Relaxed crystal structures

MnHf8Te6 (Pmmn), relaxed in r2SCAN:
{"group": "Pmmn", "origin": 2, "cell": {"a": 3.802, "b": 25.913, "c": 7.686}, "sites": [["Mn", "2a", 0.25, 0.25, 0.1688], ["Hf", "2a", 0.25, 0.25, 0.5468], ["Hf", "2b", 0.25, 0.75, 0.0752], ["Hf", "4e", 0.25, 0.1516, 0.9474], ["Hf", "4e", 0.25, 0.5523, 0.9399], ["Hf", "4e", 0.25, 0.6825, 0.7338], ["Te", "4e", 0.25, 0.0478, 0.7839], ["Te", "4e", 0.25, 0.0944, 0.2981], ["Te", "4e", 0.25, 0.6692, 0.3493]]}
